Relaxed structures: Pm-3m PbTiO3(100) on Cmc21 Sr2Nb2O7(010)

3 cells of PbTiO3(100) on 2 of Sr2Nb2O7(010), with [010] along [100]; the film is strained by +0.8% and −3.1% in the plane and +1.2% along its normal. The learned potential PET-MAD placed the film on the substrate, for up to three pairs of terminations. DFT then relaxed up to 6 Å on each side of the interface, with the rest of the substrate held and the rest of the film rigid, and the same atoms of each slab alone.

The interface (16 Nb, 101 O, 15 Pb, 16 Sr and 15 Ti atoms), relaxed in r2SCAN+rVV10:
163
Lattice="3.9609 0 0 0 11.4264 0 0 0 60.48" pbc="T T F"
O 0.002 1.044 7.935
O 0.002 6.757 7.935
O 0.003 3.892 8.313
O 0.003 9.605 8.313
Sr 1.982 2.408 8.624
Sr 1.982 8.121 8.624
Nb 0.004 5.456 9.207
Nb 0.004 11.169 9.207
O 1.982 5.666 9.589
O 1.982 11.379 9.589
O 0.002 1.749 10.616
O 0.002 7.462 10.616
O 0.002 4.607 11.161
O 0.002 10.32 11.161
Nb 0.012 2.877 12.071
Nb 0.012 8.59 12.071
Sr 1.985 0.021 12.223
Sr 1.985 5.734 12.223
O 1.982 2.993 12.306
O 1.982 8.706 12.306
O 0 1.424 13.413
O 0 7.137 13.413
O 0 4.28 13.828
O 0 9.994 13.828
O 1.98 0.142 14.923
O 1.98 5.855 14.923
Sr 1.98 2.875 14.998
Sr 1.98 8.588 14.998
Nb 0 0.006 15.175
Nb 0 5.72 15.175
O 0 1.74 16.092
O 0 7.453 16.092
O 0 4.558 16.595
O 0 10.271 16.595
O 1.98 2.883 17.648
O 1.98 8.596 17.648
Nb 0 2.689 17.95
Nb 0 8.402 17.95
O 0 1.18 18.962
O 0 6.893 18.962
Sr 1.98 5.352 19.118
Sr 1.98 11.065 19.118
O 0 3.9 19.363
O 0 9.613 19.363
O 1.98 1.043 21.204
O 1.98 6.756 21.204
Sr 0 2.495 21.449
Sr 0 8.209 21.449
O 1.98 4.036 21.605
O 1.98 9.749 21.605
Nb 1.98 5.546 22.617
Nb 1.98 11.259 22.617
O 0 0.026 22.92
O 0 5.739 22.92
O 1.98 1.701 23.972
O 1.98 7.414 23.972
O 1.98 4.597 24.475
O 1.98 10.31 24.475
Nb 1.98 2.863 25.393
Nb 1.98 8.576 25.393
Sr 0 0.018 25.569
O 0 2.998 25.644
Sr 0 5.731 25.569
O 0 8.712 25.644
O 1.98 1.424 26.739
O 1.98 7.137 26.739
O 1.98 4.28 27.155
O 1.98 9.994 27.155
O 0.001 5.876 28.249
O 0.001 0.125 28.271
Sr 0 2.901 28.294
Sr 0.002 8.567 28.392
Nb 1.981 0.007 28.471
Nb 1.982 5.726 28.522
O 1.982 1.764 29.32
O 1.982 7.422 29.535
O 1.981 4.532 29.903
O 1.982 10.274 29.91
O 3.96 2.853 30.915
O 0.002 8.56 31.064
Nb 1.974 2.662 31.191
Nb 1.984 8.366 31.438
Sr 3.956 11.091 31.832
O 1.973 1.052 31.959
O 1.988 6.955 32.609
O 1.982 9.794 32.598
O 1.984 3.678 32.769
Sr 3.945 5.206 32.935
O 0.089 10.855 34.453
O 2.09 1.315 34.725
Ti 1.884 3.151 34.749
O 0.069 3.297 34.713
O 0.07 7.014 34.721
Ti 1.871 10.758 34.737
O 2.096 5.177 34.788
Ti 1.876 7.05 34.876
O 2.092 8.92 34.996
Pb 3.748 1.298 36.596
O 2.077 3.215 36.707
Pb 3.758 5.065 36.699
Pb 3.773 8.914 36.733
O 2.046 10.895 36.654
O 2.072 6.993 36.772
O 2.097 1.306 38.719
O 0.059 3.207 38.727
Ti 1.887 3.201 38.725
O 2.089 5.11 38.738
Ti 1.889 7.011 38.746
O 2.089 8.939 38.692
O 0.056 10.836 38.712
Ti 1.884 10.842 38.728
O 0.055 7.035 38.759
Pb 3.949 1.308 40.695
O 1.968 3.212 40.695
Pb 3.949 5.117 40.695
O 1.968 7.021 40.695
Pb 3.949 8.925 40.695
O 1.968 10.83 40.695
O 1.968 1.308 42.683
Ti 1.968 3.212 42.683
O 3.949 3.212 42.683
O 1.968 5.117 42.683
Ti 1.968 7.021 42.683
O 3.949 7.021 42.683
O 1.968 8.925 42.683
Ti 1.968 10.83 42.683
O 3.949 10.83 42.683
Pb 3.949 1.308 44.67
O 1.968 3.212 44.67
Pb 3.949 5.117 44.67
O 1.968 7.021 44.67
Pb 3.949 8.925 44.67
O 1.968 10.83 44.67
O 1.968 1.308 46.659
Ti 1.968 3.212 46.659
O 3.949 3.212 46.659
O 1.968 5.117 46.659
Ti 1.968 7.021 46.659
O 3.949 7.021 46.659
O 1.968 8.925 46.659
Ti 1.968 10.83 46.659
O 3.949 10.83 46.659
Pb 0.188 1.301 48.612
O 1.875 3.213 48.641
Pb 0.188 5.109 48.612
O 1.875 7.021 48.641
Pb 0.188 8.918 48.612
O 1.875 10.83 48.641
O 3.885 3.215 50.649
O 3.885 7.023 50.649
O 3.885 10.832 50.649
O 1.791 1.307 50.66
Ti 2.093 3.211 50.679
O 1.791 5.115 50.66
Ti 2.093 7.02 50.679
O 1.791 8.924 50.66
Ti 2.093 10.829 50.679
Pb 0.399 1.3 52.575
O 1.823 3.211 52.573
Pb 0.399 5.109 52.575
O 1.823 7.019 52.573
Pb 0.399 8.918 52.575
O 1.823 10.828 52.573

The strained slab of Pm-3m PbTiO3(100) alone (45 O, 15 Pb and 15 Ti atoms), relaxed in r2SCAN+rVV10:
75
Lattice="3.9609 0 0 0 11.4264 0 0 0 32" pbc="T T F"
O 2.086 1.307 7.04
O 2.085 8.926 7.046
O 2.085 5.116 7.053
O 0.079 3.213 7.182
O 0.079 7.021 7.181
O 0.08 10.829 7.184
Ti 1.891 3.209 7.258
Ti 1.892 7.026 7.258
Ti 1.891 10.834 7.257
Pb 3.835 5.118 8.949
Pb 3.832 1.309 8.975
Pb 3.834 8.929 8.962
O 2.044 3.206 9.095
O 2.044 7.025 9.095
O 2.045 10.833 9.096
O 2.08 1.308 11.097
O 0.059 3.211 11.13
Ti 1.893 3.215 11.141
O 2.079 5.117 11.097
O 0.06 7.023 11.131
Ti 1.893 7.022 11.14
O 2.08 8.927 11.097
O 0.059 10.832 11.129
Ti 1.894 10.831 11.143
Pb 3.956 1.309 13.082
O 1.976 3.213 13.082
Pb 3.956 5.118 13.082
O 1.976 7.022 13.082
Pb 3.956 8.926 13.082
O 1.976 10.831 13.082
O 1.976 1.309 15.07
Ti 1.976 3.213 15.07
O 3.956 3.213 15.07
O 1.976 5.118 15.07
Ti 1.976 7.022 15.07
O 3.956 7.022 15.07
O 1.976 8.926 15.07
Ti 1.976 10.831 15.07
O 3.956 10.831 15.07
Pb 3.956 1.309 17.058
O 1.976 3.213 17.058
Pb 3.956 5.118 17.058
O 1.976 7.022 17.058
Pb 3.956 8.926 17.058
O 1.976 10.831 17.058
O 1.976 1.309 19.046
Ti 1.976 3.213 19.046
O 3.956 3.213 19.046
O 1.976 5.118 19.046
Ti 1.976 7.022 19.046
O 3.956 7.022 19.046
O 1.976 8.926 19.046
Ti 1.976 10.831 19.046
O 3.956 10.831 19.046
Pb 0.195 1.302 20.999
O 1.882 3.213 21.028
Pb 0.195 5.111 20.999
O 1.882 7.022 21.028
Pb 0.195 8.919 20.999
O 1.882 10.831 21.028
O 1.798 1.308 23.048
O 3.892 3.216 23.037
O 1.798 5.117 23.048
O 3.892 7.024 23.037
O 1.798 8.925 23.048
O 3.892 10.833 23.037
Ti 2.1 3.212 23.067
Ti 2.1 7.021 23.067
Ti 2.1 10.83 23.067
Pb 0.407 1.301 24.962
O 1.831 3.212 24.96
Pb 0.407 5.11 24.962
O 1.831 7.02 24.96
Pb 0.407 8.919 24.962
O 1.831 10.829 24.96

The interface (16 Nb, 101 O, 15 Pb, 16 Sr and 15 Ti atoms), relaxed in r2SCAN+rVV10:
163
Lattice="3.9609 0 0 0 11.4264 0 0 0 60.48" pbc="T T F"
O 0.002 1.044 7.71
O 0.002 6.757 7.71
O 0.003 3.892 8.088
O 0.003 9.605 8.088
Sr 1.982 2.408 8.399
Sr 1.982 8.121 8.399
Nb 0.004 5.456 8.982
Nb 0.004 11.169 8.982
O 1.982 5.666 9.364
O 1.982 11.379 9.364
O 0.002 1.749 10.391
O 0.002 7.462 10.391
O 0.002 4.607 10.936
O 0.002 10.32 10.936
Nb 0.012 2.877 11.846
Nb 0.012 8.59 11.846
Sr 1.985 0.021 11.998
Sr 1.985 5.734 11.998
O 1.982 2.993 12.081
O 1.982 8.706 12.081
O 0 1.424 13.187
O 0 7.137 13.187
O 0 4.28 13.603
O 0 9.994 13.603
O 1.98 0.142 14.698
O 1.98 5.855 14.698
Sr 1.98 2.875 14.773
Sr 1.98 8.588 14.773
Nb 0 0.006 14.949
Nb 0 5.72 14.949
O 0 1.74 15.867
O 0 7.453 15.867
O 0 4.558 16.37
O 0 10.271 16.37
O 1.98 2.883 17.423
O 1.98 8.596 17.423
Nb 0 2.689 17.725
Nb 0 8.402 17.725
O 0 1.18 18.736
O 0 6.893 18.736
Sr 1.98 5.352 18.893
Sr 1.98 11.065 18.893
O 0 3.9 19.138
O 0 9.613 19.138
O 1.98 1.043 20.979
O 1.98 6.756 20.979
Sr 0 2.495 21.224
Sr 0 8.209 21.224
O 1.98 4.036 21.38
O 1.98 9.749 21.38
Nb 1.98 5.546 22.392
Nb 1.98 11.259 22.392
O 0 0.026 22.694
O 0 5.739 22.694
O 1.98 1.701 23.747
O 1.98 7.414 23.747
O 1.98 4.597 24.25
O 1.98 10.31 24.25
Nb 1.98 2.863 25.167
Nb 1.98 8.576 25.167
Sr 0 0.018 25.344
Sr 0 5.731 25.344
O 0 2.998 25.419
O 0 8.712 25.419
O 1.98 1.424 26.514
O 1.98 7.137 26.514
O 1.98 4.28 26.929
O 1.98 9.994 26.929
O 3.96 0.141 28.029
O 0 5.859 28.026
Sr 3.957 2.869 28.078
Sr 0.001 8.587 28.132
Nb 1.978 5.722 28.275
Nb 1.979 11.419 28.273
O 1.974 1.75 29.174
O 1.984 7.451 29.21
O 1.979 4.555 29.691
O 1.982 10.259 29.686
O 3.955 2.883 30.745
O 0.005 8.545 30.784
Nb 1.982 2.662 31.023
Nb 1.979 8.336 31.105
O 1.981 1.137 32.002
O 1.982 6.797 32.061
Sr 0.003 11.099 32.143
Sr 3.956 5.235 32.181
O 1.961 3.872 32.442
O 1.994 9.65 32.419
O 3.77 0.063 34.683
Pb 2.017 2.608 34.671
O 3.76 4.173 34.735
O 3.712 7.892 34.909
Pb 2.046 9.74 34.915
Pb 2.076 6.205 35.015
Ti 3.918 0.326 36.531
O 3.703 2.195 36.617
O 1.788 0.273 36.718
O 1.797 4.082 36.669
Ti 3.922 4.112 36.764
O 3.691 5.993 36.78
O 1.798 7.85 36.828
Ti 3.917 7.953 36.836
O 3.719 9.817 36.865
Pb 2.019 2.135 38.744
O 3.768 4.062 38.726
O 3.753 0.334 38.771
O 3.758 7.853 38.798
Pb 1.991 9.965 38.762
Pb 1.98 6.047 38.852
O 1.852 0.293 40.745
Ti 3.832 0.293 40.745
O 3.832 2.197 40.745
O 1.852 4.102 40.745
Ti 3.832 4.102 40.745
O 3.832 6.006 40.745
O 1.852 7.91 40.745
Ti 3.832 7.91 40.745
O 3.832 9.815 40.745
O 3.832 0.293 42.733
Pb 1.852 2.197 42.733
O 3.832 4.102 42.733
Pb 1.852 6.006 42.733
O 3.832 7.91 42.733
Pb 1.852 9.815 42.733
O 1.852 0.293 44.721
Ti 3.832 0.293 44.721
O 3.832 2.197 44.721
O 1.852 4.102 44.721
Ti 3.832 4.102 44.721
O 3.832 6.006 44.721
O 1.852 7.91 44.721
Ti 3.832 7.91 44.721
O 3.832 9.815 44.721
O 3.832 0.293 46.708
Pb 1.852 2.197 46.708
O 3.832 4.102 46.708
Pb 1.852 6.006 46.708
O 3.832 7.91 46.708
Pb 1.852 9.815 46.708
Ti 3.751 0.298 48.647
Ti 3.751 4.107 48.647
Ti 3.751 7.916 48.647
O 1.921 0.289 48.657
O 3.942 2.196 48.685
O 1.921 4.098 48.657
O 3.942 6.005 48.685
O 1.921 7.907 48.657
O 3.942 9.814 48.685
O 3.908 0.29 50.687
O 3.908 4.098 50.687
O 3.908 7.907 50.687
Pb 1.703 2.203 50.808
Pb 1.703 6.012 50.808
Pb 1.703 9.821 50.808
Ti 3.739 0.297 52.529
Ti 3.739 4.106 52.529
Ti 3.739 7.915 52.529
O 1.935 0.291 52.619
O 1.935 4.099 52.619
O 1.935 7.908 52.619
O 3.941 2.194 52.745
O 3.941 6.003 52.745
O 3.941 9.812 52.745

The strained slab of Pm-3m PbTiO3(100) alone (45 O, 15 Pb and 15 Ti atoms), relaxed in r2SCAN+rVV10:
75
Lattice="3.9609 0 0 0 11.4264 0 0 0 32" pbc="T T F"
O 3.634 0 7.044
Pb 2.205 1.9 7.037
O 3.634 3.809 7.044
Pb 2.205 5.706 7.037
O 3.634 7.617 7.044
Pb 2.204 9.517 7.038
Ti 3.887 3.807 8.941
Ti 3.886 7.616 8.939
Ti 3.886 11.425 8.94
O 1.726 0.003 8.964
O 3.59 1.905 8.958
O 1.726 3.812 8.963
O 3.59 5.714 8.957
O 1.726 7.62 8.964
O 3.59 9.523 8.959
O 3.687 0.002 10.981
Pb 1.966 1.899 11.01
O 3.687 3.81 10.98
Pb 1.967 5.71 11.01
O 3.687 7.619 10.981
Pb 1.967 9.517 11.01
O 1.793 0 12.959
Ti 3.773 0 12.959
O 3.773 1.904 12.959
O 1.793 3.809 12.959
Ti 3.773 3.809 12.959
O 3.773 5.713 12.959
O 1.793 7.618 12.959
Ti 3.773 7.618 12.959
O 3.773 9.522 12.959
O 3.773 0 14.947
Pb 1.793 1.904 14.947
O 3.773 3.809 14.947
Pb 1.793 5.713 14.947
O 3.773 7.618 14.947
Pb 1.793 9.522 14.947
O 1.793 0 16.935
Ti 3.773 0 16.935
O 3.773 1.904 16.935
O 1.793 3.809 16.935
Ti 3.773 3.809 16.935
O 3.773 5.713 16.935
O 1.793 7.618 16.935
Ti 3.773 7.618 16.935
O 3.773 9.522 16.935
O 3.773 0 18.923
Pb 1.793 1.904 18.923
O 3.773 3.809 18.923
Pb 1.793 5.713 18.923
O 3.773 7.618 18.923
Pb 1.793 9.522 18.923
Ti 3.692 0.005 20.861
O 3.883 1.903 20.899
O 1.862 3.805 20.872
Ti 3.692 3.814 20.861
O 3.883 5.712 20.899
O 1.862 7.614 20.872
Ti 3.692 7.623 20.861
O 3.883 9.521 20.899
O 1.862 11.423 20.872
O 3.849 3.806 22.901
O 3.849 7.614 22.901
O 3.849 11.423 22.901
Pb 1.644 1.91 23.022
Pb 1.644 5.719 23.022
Pb 1.644 9.528 23.022
Ti 3.68 0.005 24.743
Ti 3.68 3.813 24.743
Ti 3.68 7.622 24.743
O 1.876 3.807 24.833
O 1.876 7.615 24.833
O 1.876 11.424 24.833
O 3.882 1.902 24.959
O 3.882 5.71 24.959
O 3.882 9.519 24.959
